Relaxed structures from a DFT study of Al(CH3CH(CH2)CH3)(CH3) adsorbed on Al-terminated γ-TiAl(110)

They can include metastable forms and reference structures, such as a clean host or a free molecule. Learned potentials proposed many of the starting structures, and made any amorphous part.

A slab (Al49C5H12Ti36), relaxed in rev-vdW-DF2 with the first 48 atoms held:
102
Lattice="12.1905 0 0 -4.0635 11.2331 0 0 0 27.5" pbc="T T F"
Al 0 1.404 6
Al 4.064 1.404 6
Al 8.127 1.404 6
Al 0 4.212 6
Al 4.064 4.212 6
Al 8.127 4.212 6
Al 0 7.021 6
Al 4.064 7.021 6
Al 8.127 7.021 6
Al 0 9.829 6
Al 4.064 9.829 6
Al 8.127 9.829 6
Ti 2.032 0 7.404
Ti 6.095 0 7.404
Ti 10.159 0 7.404
Ti 2.032 2.808 7.404
Ti 6.095 2.808 7.404
Ti 10.159 2.808 7.404
Ti -2.032 5.617 7.404
Ti 2.032 5.617 7.404
Ti 6.095 5.617 7.404
Ti -2.032 8.425 7.404
Ti 2.032 8.425 7.404
Ti 6.095 8.425 7.404
Al 0 1.404 8.808
Al 4.064 1.404 8.808
Al 8.127 1.404 8.808
Al 0 4.212 8.808
Al 4.064 4.212 8.808
Al 8.127 4.212 8.808
Al 0 7.021 8.808
Al 4.064 7.021 8.808
Al 8.127 7.021 8.808
Al 0 9.829 8.808
Al 4.064 9.829 8.808
Al 8.127 9.829 8.808
Ti 2.032 0 10.212
Ti 6.095 0 10.212
Ti 10.159 0 10.212
Ti 2.032 2.808 10.212
Ti 6.095 2.808 10.212
Ti 10.159 2.808 10.212
Ti -2.032 5.617 10.212
Ti 2.032 5.617 10.212
Ti 6.095 5.617 10.212
Ti -2.032 8.425 10.212
Ti 2.032 8.425 10.212
Ti 6.095 8.425 10.212
Al 0.004 1.425 11.646
Al 4.068 1.395 11.61
Al 8.12 1.391 11.628
Al 4.077 4.231 11.614
Al 8.114 4.211 11.635
Al -0.009 6.99 11.648
Al 4.07 7.034 11.632
Al 8.13 7.032 11.625
Al -0.005 9.805 11.624
Al 4.066 9.836 11.64
Al 8.134 9.846 11.635
Al -0.009 4.203 11.661
Ti 2.074 0.002 13.026
Ti 2.143 2.828 13.038
Ti 6.06 2.803 12.99
Ti 6.111 5.639 13.015
Ti -2.026 8.393 13.04
Ti 2.018 8.404 13.047
Ti 6.109 8.469 13.041
Ti 1.981 11.203 13.031
Ti 10.183 0.044 13.081
Ti 10.066 2.81 13.053
Ti 2.08 5.605 13.07
Ti 10.087 5.572 13.107
Al 0.137 1.419 14.339
Al 8.001 1.368 14.338
Al 8.11 7.059 14.347
Al 4.089 1.399 14.362
Al 0.065 4.185 14.356
Al 4.143 4.23 14.375
Al -0.009 6.974 14.37
Al 4.099 7.039 14.36
Al -0.009 9.799 14.363
Al 4.043 9.838 14.353
Al 8.166 9.854 14.356
Al 7.895 4.213 14.729
Al 10.163 2.601 15.614
C 7.66 4.348 16.73
H 6.824 5.051 16.89
H 6.244 11.034 16.852
H 7.378 3.391 17.198
H 0.091 1.277 17.348
H 8.535 4.75 17.266
C 10.49 2.483 17.568
H -1.238 3.449 17.848
C 6.591 11.213 17.884
C 11.391 1.315 18.011
H 9.53 2.44 18.113
H 7.235 10.367 18.171
H 5.705 11.201 18.541
C -0.291 1.52 19.442
H 0.28 2.456 19.53
H 0.361 0.691 19.758
H 11.053 1.573 20.145

A slab (Al49C5H12Ti36), relaxed in rev-vdW-DF2 with the first 48 atoms held:
102
Lattice="12.1905 0 0 -4.0635 11.2331 0 0 0 27.5" pbc="T T F"
Al 0 1.404 6
Al 4.064 1.404 6
Al 8.127 1.404 6
Al 0 4.212 6
Al 4.064 4.212 6
Al 8.127 4.212 6
Al 0 7.021 6
Al 4.064 7.021 6
Al 8.127 7.021 6
Al 0 9.829 6
Al 4.064 9.829 6
Al 8.127 9.829 6
Ti 2.032 0 7.404
Ti 6.095 0 7.404
Ti 10.159 0 7.404
Ti 2.032 2.808 7.404
Ti 6.095 2.808 7.404
Ti 10.159 2.808 7.404
Ti -2.032 5.617 7.404
Ti 2.032 5.617 7.404
Ti 6.095 5.617 7.404
Ti -2.032 8.425 7.404
Ti 2.032 8.425 7.404
Ti 6.095 8.425 7.404
Al 0 1.404 8.808
Al 4.064 1.404 8.808
Al 8.127 1.404 8.808
Al 0 4.212 8.808
Al 4.064 4.212 8.808
Al 8.127 4.212 8.808
Al 0 7.021 8.808
Al 4.064 7.021 8.808
Al 8.127 7.021 8.808
Al 0 9.829 8.808
Al 4.064 9.829 8.808
Al 8.127 9.829 8.808
Ti 2.032 0 10.212
Ti 6.095 0 10.212
Ti 10.159 0 10.212
Ti 2.032 2.808 10.212
Ti 6.095 2.808 10.212
Ti 10.159 2.808 10.212
Ti -2.032 5.617 10.212
Ti 2.032 5.617 10.212
Ti 6.095 5.617 10.212
Ti -2.032 8.425 10.212
Ti 2.032 8.425 10.212
Ti 6.095 8.425 10.212
Al -0.004 1.383 11.647
Al 4.071 1.419 11.627
Al 8.123 1.413 11.609
Al -0.007 4.196 11.635
Al 4.061 4.207 11.64
Al 8.132 4.237 11.623
Al -0.003 7.01 11.625
Al 4.058 7.009 11.632
Al 8.136 7.053 11.647
Al 0.013 9.831 11.635
Al 4.051 9.81 11.614
Al 8.137 9.84 11.662
Ti 6.131 0.005 12.988
Ti 6.149 2.841 13.028
Ti 10.114 2.808 13.025
Ti -2.039 5.648 13.039
Ti 2.018 5.574 13.042
Ti 6.112 5.64 13.046
Ti 2.015 8.402 13.015
Ti 5.984 11.214 13.039
Ti 2.128 0 13.054
Ti 2.009 2.765 13.082
Ti 6.051 8.44 13.072
Ti -1.961 8.469 13.104
Al -0.143 1.395 14.341
Al 4.197 1.445 14.334
Al 0.015 6.983 14.347
Al 8.1 1.41 14.362
Al -0.041 4.189 14.355
Al 4.088 4.207 14.351
Al 8.136 4.245 14.363
Al 4.029 7.004 14.36
Al 8.138 7.07 14.371
Al 3.984 9.812 14.375
Al 8.069 9.862 14.359
Al 0.223 9.833 14.728
Al 2.028 0.261 15.613
C 0.471 9.696 16.726
H 1.993 3.081 16.797
H 1.29 8.975 16.886
H 0.778 10.65 17.185
H -0.412 9.32 17.268
H -0.003 1.682 17.399
C 1.751 0.415 17.573
C 1.688 2.929 17.846
H -2.805 10.706 17.879
C 0.911 1.624 18.027
H 2.727 0.426 18.09
H 1.087 3.802 18.147
H 2.603 2.919 18.462
C 0.455 1.464 19.482
H -0.14 0.549 19.614
H -0.158 2.32 19.805
H 1.328 1.399 20.152

A slab (Al49C5H12Ti36), relaxed in rev-vdW-DF2 with the first 48 atoms held:
102
Lattice="12.1905 0 0 -4.0635 11.2331 0 0 0 27.5" pbc="T T F"
Al 0 1.404 6
Al 4.064 1.404 6
Al 8.127 1.404 6
Al 0 4.212 6
Al 4.064 4.212 6
Al 8.127 4.212 6
Al 0 7.021 6
Al 4.064 7.021 6
Al 8.127 7.021 6
Al 0 9.829 6
Al 4.064 9.829 6
Al 8.127 9.829 6
Ti 2.032 0 7.404
Ti 6.095 0 7.404
Ti 10.159 0 7.404
Ti 2.032 2.808 7.404
Ti 6.095 2.808 7.404
Ti 10.159 2.808 7.404
Ti -2.032 5.617 7.404
Ti 2.032 5.617 7.404
Ti 6.095 5.617 7.404
Ti -2.032 8.425 7.404
Ti 2.032 8.425 7.404
Ti 6.095 8.425 7.404
Al 0 1.404 8.808
Al 4.064 1.404 8.808
Al 8.127 1.404 8.808
Al 0 4.212 8.808
Al 4.064 4.212 8.808
Al 8.127 4.212 8.808
Al 0 7.021 8.808
Al 4.064 7.021 8.808
Al 8.127 7.021 8.808
Al 0 9.829 8.808
Al 4.064 9.829 8.808
Al 8.127 9.829 8.808
Ti 2.032 0 10.212
Ti 6.095 0 10.212
Ti 10.159 0 10.212
Ti 2.032 2.808 10.212
Ti 6.095 2.808 10.212
Ti 10.159 2.808 10.212
Ti -2.032 5.617 10.212
Ti 2.032 5.617 10.212
Ti 6.095 5.617 10.212
Ti -2.032 8.425 10.212
Ti 2.032 8.425 10.212
Ti 6.095 8.425 10.212
Al -0.001 1.393 11.629
Al 4.071 1.421 11.647
Al 8.124 1.405 11.631
Al -0.005 4.202 11.621
Al 4.069 4.213 11.65
Al 8.132 4.218 11.647
Al 0 7.03 11.621
Al 4.059 7.01 11.63
Al 8.124 7.019 11.639
Al 0.003 9.842 11.634
Al 4.057 9.824 11.632
Al 8.128 9.82 11.635
Ti 2.033 0.001 13.048
Ti 6.098 0.026 13.049
Ti 10.164 2.795 13.034
Ti -1.989 5.618 13.026
Ti 1.971 5.609 13.033
Ti 2.018 8.428 13.036
Ti 6.07 8.405 13.045
Ti 6.097 11.204 13.032
Ti 1.997 2.805 13.053
Ti 6.134 2.848 13.112
Ti 6.118 5.611 13.095
Ti -2.008 8.429 13.05
Al 8.156 1.374 14.341
Al 4.004 7.005 14.335
Al 8.181 7.023 14.345
Al -0.017 1.385 14.362
Al 4.057 1.424 14.372
Al -0.028 4.2 14.375
Al 3.979 4.215 14.357
Al 0.003 7.027 14.368
Al 0.008 9.845 14.363
Al 4.048 9.814 14.352
Al 8.131 9.811 14.357
Al 8.324 4.186 14.551
Al 6.296 5.268 15.723
H 9.044 3.639 16.655
C 8.086 4.193 16.691
H 3.968 7 16.651
H 6.159 8.198 16.899
H 7.396 3.521 17.23
H 8.296 5.075 17.319
C 5.4 5.597 17.481
C 4.562 6.874 17.596
H 4.758 4.709 17.651
C 5.449 8.11 17.738
H 4.852 9.036 17.767
H 6.152 5.579 18.29
H 2.848 5.943 18.576
C 3.526 6.797 18.72
H 6.031 8.053 18.672
H 2.917 7.714 18.768
H 4.028 6.67 19.693

A slab (Al49C5H12Ti36), relaxed in rev-vdW-DF2 with the first 48 atoms held:
102
Lattice="12.1905 0 0 -4.0635 11.2331 0 0 0 27.5" pbc="T T F"
Al 0 1.404 6
Al 4.064 1.404 6
Al 8.127 1.404 6
Al 0 4.212 6
Al 4.064 4.212 6
Al 8.127 4.212 6
Al 0 7.021 6
Al 4.064 7.021 6
Al 8.127 7.021 6
Al 0 9.829 6
Al 4.064 9.829 6
Al 8.127 9.829 6
Ti 2.032 0 7.404
Ti 6.095 0 7.404
Ti 10.159 0 7.404
Ti 2.032 2.808 7.404
Ti 6.095 2.808 7.404
Ti 10.159 2.808 7.404
Ti -2.032 5.617 7.404
Ti 2.032 5.617 7.404
Ti 6.095 5.617 7.404
Ti -2.032 8.425 7.404
Ti 2.032 8.425 7.404
Ti 6.095 8.425 7.404
Al 0 1.404 8.808
Al 4.064 1.404 8.808
Al 8.127 1.404 8.808
Al 0 4.212 8.808
Al 4.064 4.212 8.808
Al 8.127 4.212 8.808
Al 0 7.021 8.808
Al 4.064 7.021 8.808
Al 8.127 7.021 8.808
Al 0 9.829 8.808
Al 4.064 9.829 8.808
Al 8.127 9.829 8.808
Ti 2.032 0 10.212
Ti 6.095 0 10.212
Ti 10.159 0 10.212
Ti 2.032 2.808 10.212
Ti 6.095 2.808 10.212
Ti 10.159 2.808 10.212
Ti -2.032 5.617 10.212
Ti 2.032 5.617 10.212
Ti 6.095 5.617 10.212
Ti -2.032 8.425 10.212
Ti 2.032 8.425 10.212
Ti 6.095 8.425 10.212
Al 0.004 1.416 11.636
Al 4.058 1.399 11.634
Al 8.128 1.395 11.634
Al 0.009 4.229 11.649
Al 4.06 4.213 11.633
Al 8.126 4.2 11.627
Al 0.005 7.02 11.65
Al 4.069 7.023 11.647
Al 8.123 7.011 11.62
Al -0.004 9.817 11.635
Al 4.061 9.825 11.635
Al 8.127 9.84 11.623
Ti 2.023 0.002 13.042
Ti 6.099 2.778 13.032
Ti 10.158 2.807 13.048
Ti 6.107 5.6 13.03
Ti -2.093 8.419 13.036
Ti 6.138 8.426 13.022
Ti 2.013 11.21 13.041
Ti 10.176 0.002 13.05
Ti 2.036 2.833 13.054
Ti 10.122 5.613 13.051
Ti 2.069 5.657 13.122
Ti 2.061 8.412 13.093
Al 4.098 4.182 14.344
Al -0.053 9.81 14.336
Al 4.111 9.822 14.342
Al 0.005 1.418 14.363
Al 4.055 1.386 14.358
Al 8.129 1.383 14.359
Al -0.01 4.23 14.375
Al 8.111 4.192 14.362
Al -0.091 7.022 14.357
Al 8.097 7.008 14.374
Al 8.125 9.835 14.366
Al 4.278 6.99 14.552
Al 2.226 8.015 15.723
H 5.061 6.53 16.651
C 4.059 7 16.69
H 0.738 10.418 16.924
H 3.421 6.27 17.216
H 3.216 10.441 17.184
H 4.192 7.888 17.329
H 0.319 7.942 17.419
C 1.324 8.402 17.463
C 1.184 9.897 17.8
C 2.547 10.54 18.057
H 6.516 0.382 18.271
H 1.857 7.891 18.285
H -0.755 9.703 18.787
H 3.046 10.063 18.918
C 0.242 10.121 18.988
H 0.125 11.194 19.21
H 0.639 9.629 19.891

A slab (Al49C5H12Ti36), relaxed in rev-vdW-DF2 with the first 48 atoms held:
102
Lattice="12.1905 0 0 -4.0635 11.2331 0 0 0 27.5" pbc="T T F"
Al 0 1.404 6
Al 4.064 1.404 6
Al 8.127 1.404 6
Al 0 4.212 6
Al 4.064 4.212 6
Al 8.127 4.212 6
Al 0 7.021 6
Al 4.064 7.021 6
Al 8.127 7.021 6
Al 0 9.829 6
Al 4.064 9.829 6
Al 8.127 9.829 6
Ti 2.032 0 7.404
Ti 6.095 0 7.404
Ti 10.159 0 7.404
Ti 2.032 2.808 7.404
Ti 6.095 2.808 7.404
Ti 10.159 2.808 7.404
Ti -2.032 5.617 7.404
Ti 2.032 5.617 7.404
Ti 6.095 5.617 7.404
Ti -2.032 8.425 7.404
Ti 2.032 8.425 7.404
Ti 6.095 8.425 7.404
Al 0 1.404 8.808
Al 4.064 1.404 8.808
Al 8.127 1.404 8.808
Al 0 4.212 8.808
Al 4.064 4.212 8.808
Al 8.127 4.212 8.808
Al 0 7.021 8.808
Al 4.064 7.021 8.808
Al 8.127 7.021 8.808
Al 0 9.829 8.808
Al 4.064 9.829 8.808
Al 8.127 9.829 8.808
Ti 2.032 0 10.212
Ti 6.095 0 10.212
Ti 10.159 0 10.212
Ti 2.032 2.808 10.212
Ti 6.095 2.808 10.212
Ti 10.159 2.808 10.212
Ti -2.032 5.617 10.212
Ti 2.032 5.617 10.212
Ti 6.095 5.617 10.212
Ti -2.032 8.425 10.212
Ti 2.032 8.425 10.212
Ti 6.095 8.425 10.212
Al 0.004 1.419 11.619
Al 4.072 1.407 11.643
Al 8.119 1.387 11.639
Al 0.006 4.212 11.619
Al 4.064 4.229 11.649
Al 8.121 4.202 11.633
Al -0.007 7.024 11.641
Al 8.134 7.001 11.614
Al -0.005 9.841 11.63
Al 4.063 9.812 11.646
Al 8.134 9.836 11.606
Al 4.055 7.031 11.66
Ti 1.991 0.031 13.02
Ti 10.205 -0.001 13.02
Ti 2.04 2.839 13.044
Ti 10.153 2.801 13.025
Ti -2.022 5.604 13.015
Ti -2.07 8.427 12.989
Ti 6.201 8.407 13.033
Ti 6.098 2.793 13.063
Ti 6.121 5.623 13.069
Ti 1.988 5.652 13.095
Ti 1.947 8.425 13.061
Ti 2.039 11.194 13.095
Al -0.017 4.186 14.338
Al 4.217 9.827 14.334
Al -0.147 9.864 14.341
Al 0 1.42 14.35
Al 4.04 1.404 14.365
Al 8.158 1.385 14.362
Al 4.063 4.237 14.378
Al 8.155 4.205 14.364
Al 8.191 7.005 14.367
Al 4.12 7.057 14.364
Al 8.158 9.835 14.357
Al -0.177 7.031 14.72
Al 2.048 8.791 15.611
H -0.33 4.625 16.614
C -0.566 6.777 16.708
H -1.67 6.854 16.723
H 1.965 5.644 16.758
C -0.131 5.454 17.346
H -0.2 7.615 17.327
C 2.251 9.117 17.547
C 1.365 5.427 17.657
H 2.787 10.067 17.699
H 1.679 4.444 18.041
H 2.836 8.317 18.026
H 1.282 9.186 18.061
H 10.159 5.058 18.345
H 1.607 6.184 18.42
C -0.959 5.109 18.588
H -0.657 4.141 19.019
H -0.825 5.883 19.362
